Relaxed surfaces of Nd3Cu2Ga3 (Cmcm)

Miller indices refer to the conventional cell with roughly a = 4.5 Å, b = 10.5 Å, c = 15.0 Å. A slab's termination, or an adsorbate's site, needn't be the most stable one. Unless it was free, the lattice is the bulk crystal's, which may come from another functional.

A (010) slab with OH added as an adsorbate (16 Cu, 24 Ga, 1 H, 24 Nd and 1 O atoms), relaxed in RPBE with the first 32 atoms held:
66
Lattice="9.0195 0 0 0 15.2356 0 0 0 23.86" pbc="T T F"
Nd 0 1.545 6.526
Nd 4.51 1.545 6.526
Nd 0 6.073 6.526
Nd 4.51 6.073 6.526
Nd 2.255 11.427 6.668
Nd 6.765 11.427 6.668
Ga 2.255 8.222 6.784
Ga 6.765 8.222 6.784
Ga 2.255 14.632 6.784
Ga 6.765 14.632 6.784
Ga 2.255 3.809 7.134
Ga 6.765 3.809 7.134
Cu 0 9.179 7.478
Cu 4.51 9.179 7.478
Cu 0 13.675 7.478
Cu 4.51 13.675 7.478
Cu 2.255 1.505 8.535
Cu 6.765 1.505 8.535
Cu 2.255 6.113 8.535
Cu 6.765 6.113 8.535
Ga 0 11.427 8.835
Ga 4.51 11.427 8.835
Nd 0 3.809 9.33
Nd 4.51 3.809 9.33
Ga 0 0.589 9.468
Ga 4.51 0.589 9.468
Ga 0 7.029 9.468
Ga 4.51 7.029 9.468
Nd 2.255 9.341 9.724
Nd 6.765 9.341 9.724
Nd 2.255 13.512 9.724
Nd 6.765 13.512 9.724
Nd 2.252 1.734 11.628
Nd 6.768 1.734 11.628
Nd 2.254 5.888 11.641
Nd 6.766 5.888 11.641
Ga 0 8.217 11.862
Ga 4.51 8.2 11.907
Ga 0 14.645 11.87
Ga 4.51 14.659 11.91
Nd 0 11.426 12.029
Nd 4.51 11.427 12.026
Ga 0 3.815 12.457
Ga 4.51 3.808 12.61
Cu 2.256 9.121 12.819
Cu 6.763 9.121 12.819
Cu 2.256 13.726 12.817
Cu 6.763 13.726 12.817
Cu 0 6.172 13.732
Cu 0 1.476 13.75
Cu 4.51 1.579 13.875
Cu 4.51 6.01 13.906
Ga 2.251 11.425 14.217
Ga 6.768 11.425 14.217
Ga 2.293 0.578 14.543
Ga 6.727 0.578 14.543
Ga 2.295 7.036 14.561
Ga 6.724 7.036 14.561
Nd 0 9.15 14.815
Nd 4.51 9.207 14.843
Nd 4.51 13.644 14.841
Nd 0 13.709 14.816
Nd 1.936 3.8 14.872
Nd 7.084 3.8 14.872
O 0 4.033 16.274
H 0 4.944 16.621

A (010) slab with OH added as an adsorbate (16 Cu, 24 Ga, 1 H, 24 Nd and 1 O atoms), relaxed in RPBE with the first 32 atoms held:
66
Lattice="9.0195 0 0 0 15.2356 0 0 0 23.86" pbc="T T F"
Nd 0 1.545 6.526
Nd 4.51 1.545 6.526
Nd 0 6.073 6.526
Nd 4.51 6.073 6.526
Nd 2.255 11.427 6.668
Nd 6.765 11.427 6.668
Ga 2.255 8.222 6.784
Ga 6.765 8.222 6.784
Ga 2.255 14.632 6.784
Ga 6.765 14.632 6.784
Ga 2.255 3.809 7.134
Ga 6.765 3.809 7.134
Cu 0 9.179 7.478
Cu 4.51 9.179 7.478
Cu 0 13.675 7.478
Cu 4.51 13.675 7.478
Cu 2.255 1.505 8.535
Cu 6.765 1.505 8.535
Cu 2.255 6.113 8.535
Cu 6.765 6.113 8.535
Ga 0 11.427 8.835
Ga 4.51 11.427 8.835
Nd 0 3.809 9.33
Nd 4.51 3.809 9.33
Ga 0 0.589 9.468
Ga 4.51 0.589 9.468
Ga 0 7.029 9.468
Ga 4.51 7.029 9.468
Nd 2.255 9.341 9.724
Nd 6.765 9.341 9.724
Nd 2.255 13.512 9.724
Nd 6.765 13.512 9.724
Nd 2.267 1.733 11.655
Nd 6.752 1.733 11.655
Nd 2.267 5.883 11.654
Nd 6.752 5.883 11.654
Ga 4.51 8.196 11.858
Nd 4.51 11.426 11.9
Ga 4.51 14.656 11.857
Ga 0 8.179 11.976
Nd 0 11.427 11.964
Ga 0 14.674 11.975
Ga 4.51 3.808 12.548
Ga 0 3.808 12.554
Cu 2.225 9.103 12.814
Cu 6.795 9.103 12.814
Cu 2.225 13.75 12.815
Cu 6.795 13.75 12.815
Cu 4.51 1.531 13.886
Cu 0 1.592 13.905
Cu 0 6.026 13.904
Cu 4.51 6.086 13.886
Ga 2.314 11.426 13.953
Ga 6.705 11.426 13.953
Ga 2.162 0.551 14.584
Ga 6.858 0.551 14.584
Ga 2.161 7.066 14.582
Ga 6.858 7.066 14.582
Nd 2.274 3.808 14.704
Nd 6.745 3.808 14.704
Nd 4.51 9.112 14.746
Nd 4.51 13.741 14.746
Nd 0 9.471 15.046
Nd 0 13.383 15.046
O 0 11.427 16.507
H 0 11.427 17.477

A (010) slab (16 Cu, 24 Ga and 24 Nd atoms), relaxed in RPBE with the first 32 atoms held:
64
Lattice="9.0195 0 0 0 15.2356 0 0 0 23.86" pbc="T T F"
Nd 0 1.545 6.526
Nd 4.51 1.545 6.526
Nd 0 6.073 6.526
Nd 4.51 6.073 6.526
Nd 2.255 11.427 6.668
Nd 6.765 11.427 6.668
Ga 2.255 8.222 6.784
Ga 6.765 8.222 6.784
Ga 2.255 14.632 6.784
Ga 6.765 14.632 6.784
Ga 2.255 3.809 7.134
Ga 6.765 3.809 7.134
Cu 0 9.179 7.478
Cu 4.51 9.179 7.478
Cu 0 13.675 7.478
Cu 4.51 13.675 7.478
Cu 2.255 1.505 8.535
Cu 6.765 1.505 8.535
Cu 2.255 6.113 8.535
Cu 6.765 6.113 8.535
Ga 0 11.427 8.835
Ga 4.51 11.427 8.835
Nd 0 3.809 9.33
Nd 4.51 3.809 9.33
Ga 0 0.589 9.468
Ga 4.51 0.589 9.468
Ga 0 7.029 9.468
Ga 4.51 7.029 9.468
Nd 2.255 9.341 9.724
Nd 6.765 9.341 9.724
Nd 2.255 13.512 9.724
Nd 6.765 13.512 9.724
Nd 2.254 1.724 11.632
Nd 6.766 1.724 11.632
Nd 2.255 5.893 11.632
Nd 6.765 5.893 11.632
Ga 0 8.198 11.885
Ga 4.51 8.199 11.888
Ga 0 14.653 11.884
Ga 4.51 14.657 11.888
Nd 0 11.425 12.031
Nd 4.51 11.428 12.028
Ga 0 3.808 12.52
Ga 4.51 3.809 12.524
Cu 2.255 9.119 12.818
Cu 6.765 9.119 12.818
Cu 2.255 13.734 12.818
Cu 6.765 13.734 12.818
Cu 0 1.567 13.868
Cu 4.51 1.57 13.869
Cu 4.51 6.046 13.871
Cu 0 6.051 13.866
Ga 2.257 11.427 14.216
Ga 6.762 11.427 14.216
Ga 2.257 0.601 14.566
Ga 6.763 0.601 14.566
Ga 2.257 7.017 14.564
Ga 6.762 7.017 14.564
Nd 2.251 3.809 14.686
Nd 6.768 3.809 14.686
Nd 0 9.155 14.822
Nd 4.51 9.158 14.823
Nd 0 13.698 14.822
Nd 4.51 13.694 14.823
